Relaxed structures from a DFT study of a vacancy of Al in Al2O3 (C2/m); on the Al site with 4 O at a mean 1.77 Å

They can include metastable forms, forms that only their symmetry keeps from distorting, and reference structures, such as a clean host or a free molecule. Many lattices were held, and may come from another functional. Learned potentials proposed many of the starting structures, and made any amorphous part.

A supercell with the defect (75 Al and 114 O atoms, charge -1, net moment 2 μB), relaxed in HSE06:
189
Lattice="1.3533 11.64 -5.4554 -10.4556 5.82 -5.4297 3.1978 7.275 10.8979" pbc="T T T"
Al -8.454 14.69 -9.296
O -8.051 11.628 -7.57
O -8.068 14.559 -7.57
O -7.956 17.452 -7.461
Al -5.216 16.001 -7.064
Al -5.186 13.084 -7.05
O -4.244 11.638 -6.762
O -4.278 14.554 -6.763
Al -8.345 13.078 -6.455
Al -8.357 10.157 -6.426
Al -2.426 14.549 -6.444
Al -8.369 15.95 -6.387
O -6.5 10.197 -5.814
O -6.508 13.099 -5.82
O -6.523 16.017 -5.819
O -6.525 18.897 -5.813
O -0.594 11.639 -5.664
O -8.476 8.737 -5.062
O -2.611 10.167 -5.075
O -8.498 11.632 -5.073
O -2.609 13.115 -5.08
O -8.499 14.541 -5.058
O -2.594 16.014 -5.08
Al -6.673 8.725 -4.451
Al -6.665 11.631 -4.459
Al -6.766 5.82 -4.446
Al -0.805 10.21 -4.402
Al -0.805 13.066 -4.405
Al -6.658 14.543 -4.446
Al -6.67 17.466 -4.433
Al -6.662 20.384 -4.411
O 1.015 10.259 -4.208
O 1.015 13.018 -4.209
O -4.831 8.732 -4.114
O -4.826 11.643 -4.116
O -4.824 14.558 -4.122
O -4.825 17.466 -4.119
Al -3.91 7.267 -3.835
Al -3.893 10.185 -3.83
Al -3.888 13.096 -3.836
Al -3.882 16.011 -3.836
O -6.982 4.361 -3.306
O -6.987 7.278 -3.306
O -1.093 8.729 -3.3
O -6.966 10.19 -3.308
O -6.966 13.094 -3.319
O -1.094 14.548 -3.304
O -6.966 16.004 -3.31
O -6.965 18.93 -3.3
O -6.948 21.853 -3.302
O -1.208 11.639 -3.238
O -3.501 4.372 -2.132
O -3.501 7.27 -2.123
O -3.513 10.179 -2.115
O -3.511 13.107 -2.123
O -3.498 16.021 -2.123
O -3.497 18.935 -2.12
Al -0.654 5.77 -1.609
Al -6.577 7.271 -1.608
Al -0.661 8.709 -1.609
Al -6.559 10.184 -1.61
Al -0.668 11.63 -1.598
Al -6.555 13.103 -1.619
Al -0.662 14.542 -1.613
Al -6.562 16.032 -1.605
Al -0.664 17.454 -1.615
Al -6.567 18.977 -1.587
Al -6.56 21.975 -1.573
O 0.259 4.3 -1.33
O -5.645 5.819 -1.303
O 0.264 7.249 -1.312
O -5.644 8.723 -1.302
O 0.275 10.18 -1.32
O -5.637 11.642 -1.303
O 0.28 13.081 -1.323
O -5.639 14.569 -1.31
O 0.27 15.999 -1.314
O -5.644 17.496 -1.315
O -5.649 20.444 -1.32
Al -3.795 5.813 -0.988
Al -3.797 8.723 -0.987
Al -3.789 11.643 -0.992
Al 2.09 13.133 -0.952
Al -3.792 14.56 -0.991
Al -3.8 17.481 -0.985
Al -3.813 20.404 -0.972
O -1.977 2.919 -0.374
O -1.953 5.813 -0.364
O -1.957 8.725 -0.362
O -7.865 10.176 -0.364
O -1.96 11.636 -0.352
O -7.856 13.095 -0.394
O -1.957 14.551 -0.37
O -1.96 17.462 -0.369
Al 0 0.001 -0.001
O -3.944 7.273 0.382
O -3.948 10.184 0.383
O 1.951 11.64 0.406
O -3.944 13.099 0.364
O 1.96 14.559 0.376
O -3.948 16.01 0.374
O -3.951 18.922 0.376
O -3.928 21.816 0.387
Al -2.092 4.331 0.984
Al -2.105 7.254 0.997
Al -2.112 10.175 1.003
Al -7.995 11.603 0.964
Al -2.115 13.092 1.004
Al -2.108 16.013 0.999
Al -2.11 18.923 1
O -0.256 4.291 1.332
O -0.261 7.239 1.328
O -6.175 8.736 1.326
O -0.265 10.166 1.323
O -6.184 11.654 1.335
O -0.267 13.093 1.315
O -6.179 14.556 1.332
O -0.261 16.012 1.315
O -6.168 17.486 1.325
O -0.26 18.916 1.315
O -6.164 20.434 1.343
Al 0.655 2.761 1.585
Al 0.662 5.758 1.6
Al -5.241 7.282 1.627
Al 0.658 8.702 1.618
Al -5.242 10.193 1.626
Al 0.65 11.631 1.631
Al -5.236 13.105 1.61
Al 0.655 14.552 1.623
Al -5.243 16.026 1.621
Al 0.672 17.464 1.621
Al -5.25 18.965 1.621
O -2.407 5.8 2.133
O -2.407 8.714 2.136
O -2.393 11.628 2.135
O -2.391 14.556 2.127
O -2.403 17.465 2.135
O -2.404 20.363 2.145
O 1.043 2.883 3.314
O 1.061 5.805 3.312
O 1.062 8.731 3.322
O -4.81 10.187 3.317
O 1.062 11.641 3.331
O -4.696 13.096 3.25
O 1.061 14.545 3.32
O -4.812 16.007 3.312
O 1.083 17.457 3.319
O 1.078 20.374 3.318
Al -2.022 8.724 3.848
Al -2.016 11.639 3.848
Al -2.012 14.55 3.843
Al -1.995 17.468 3.847
O -1.079 7.269 4.13
O -1.08 10.178 4.134
O -1.078 13.092 4.128
O -1.073 16.003 4.126
O -6.919 11.717 4.221
O -6.919 14.476 4.221
Al 0.757 4.351 4.424
Al 0.766 7.268 4.444
Al -5.1 11.67 4.418
Al -5.099 14.525 4.415
Al 0.754 10.192 4.458
Al 0.76 13.104 4.472
Al 0.768 16.011 4.463
Al 0.862 18.915 4.457
O -3.31 8.721 5.093
O 2.595 10.194 5.07
O -3.295 11.62 5.092
O 2.593 13.103 5.086
O -3.293 14.568 5.088
O 2.571 15.998 5.074
O -5.31 13.096 5.676
O 0.62 5.838 5.825
O 0.619 8.718 5.831
O 0.603 11.636 5.832
O 0.596 14.539 5.827
Al 2.465 8.785 6.4
Al 2.453 14.578 6.439
Al -3.478 10.186 6.457
Al 2.441 11.657 6.467
O -1.626 10.181 6.776
O -1.661 13.097 6.774
Al -0.688 8.734 7.077
Al -0.718 11.651 7.062
O 2.052 7.283 7.473
O 2.164 10.176 7.582
O 2.147 13.107 7.582
Al 2.55 10.045 9.309
